Relaxed surfaces of Y4ZrN5 (I4/m)

Miller indices refer to the conventional cell with roughly a = 7.7 Å, c = 4.9 Å. A slab's termination, or an adsorbate's site, needn't be the most stable one. Unless it was free, the lattice is the bulk crystal's, which may come from another functional.

A (001) slab (15 N, 12 Y and 3 Zr atoms), relaxed in RPBE:
30
Lattice="7.6825 0 0 0 7.6825 0 0 0 20.1658" pbc="T T F"
N 5.495 0.726 7.683
Y 3.018 1.53 7.692
N 0.726 2.187 7.683
Y 6.152 3.018 7.692
Y 1.53 4.665 7.692
N 6.956 5.495 7.683
Y 4.665 6.152 7.692
N 2.187 6.956 7.683
N 3.841 3.841 7.805
Zr 0 0 7.886
N 0 0 10.083
Y 5.348 0.776 10.083
N 3.088 1.618 10.083
Y 0.776 2.335 10.083
N 6.065 3.088 10.083
Zr 3.841 3.841 10.083
N 1.618 4.595 10.083
Y 6.906 5.348 10.083
N 4.595 6.065 10.083
Y 2.335 6.906 10.083
Zr 0 0 12.28
N 3.841 3.841 12.361
N 5.495 0.726 12.483
Y 3.018 1.53 12.474
N 0.726 2.187 12.483
Y 6.152 3.018 12.474
Y 1.53 4.665 12.474
N 6.956 5.495 12.483
Y 4.665 6.152 12.474
N 2.187 6.956 12.483

A (001) slab with N added as an adsorbate (16 N, 12 Y and 3 Zr atoms), relaxed in RPBE with the first 20 atoms held:
31
Lattice="7.6825 0 0 0 7.6825 0 0 0 20.1658" pbc="T T F"
N 5.495 0.726 6.433
Y 3.018 1.53 6.442
N 0.726 2.187 6.433
Y 6.152 3.018 6.442
Y 1.53 4.665 6.442
N 6.956 5.495 6.433
Y 4.665 6.152 6.442
N 2.187 6.956 6.433
Zr 0 0 6.636
N 3.841 3.841 6.555
N 0 0 8.833
Y 5.348 0.776 8.833
N 3.088 1.618 8.833
Y 0.776 2.335 8.833
N 6.065 3.088 8.833
Zr 3.841 3.841 8.833
N 1.618 4.595 8.833
Y 6.906 5.348 8.833
N 4.595 6.065 8.833
Y 2.335 6.906 8.833
N 3.841 3.841 10.894
Zr 0 0 11.04
N 5.505 0.708 11.215
N 0.708 2.177 11.215
N 6.975 5.505 11.215
N 2.178 6.975 11.215
Y 3.01 1.557 11.296
Y 6.125 3.009 11.296
Y 1.557 4.673 11.296
Y 4.673 6.125 11.296
N 3.842 3.841 12.283

A (001) slab with N added as an adsorbate (16 N, 12 Y and 3 Zr atoms), relaxed in RPBE with the first 20 atoms held:
31
Lattice="7.6825 0 0 0 7.6825 0 0 0 20.1658" pbc="T T F"
N 5.495 0.726 6.433
Y 3.018 1.53 6.442
N 0.726 2.187 6.433
Y 6.152 3.018 6.442
Y 1.53 4.665 6.442
N 6.956 5.495 6.433
Y 4.665 6.152 6.442
N 2.187 6.956 6.433
Zr 0 0 6.636
N 3.841 3.841 6.555
N 0 0 8.833
Y 5.348 0.776 8.833
N 3.088 1.618 8.833
Y 0.776 2.335 8.833
N 6.065 3.088 8.833
Zr 3.841 3.841 8.833
N 1.618 4.595 8.833
Y 6.906 5.348 8.833
N 4.595 6.065 8.833
Y 2.335 6.906 8.833
N 0.735 2.252 10.985
Zr 7.673 0.002 11.135
N 3.852 3.834 11.108
N 5.457 0.715 11.201
Y 1.547 4.686 11.25
N 6.968 5.517 11.233
Y 4.662 6.143 11.221
N 2.206 6.917 11.195
Y 2.99 1.517 11.301
Y 6.151 2.985 11.301
N 0.646 1.892 12.328
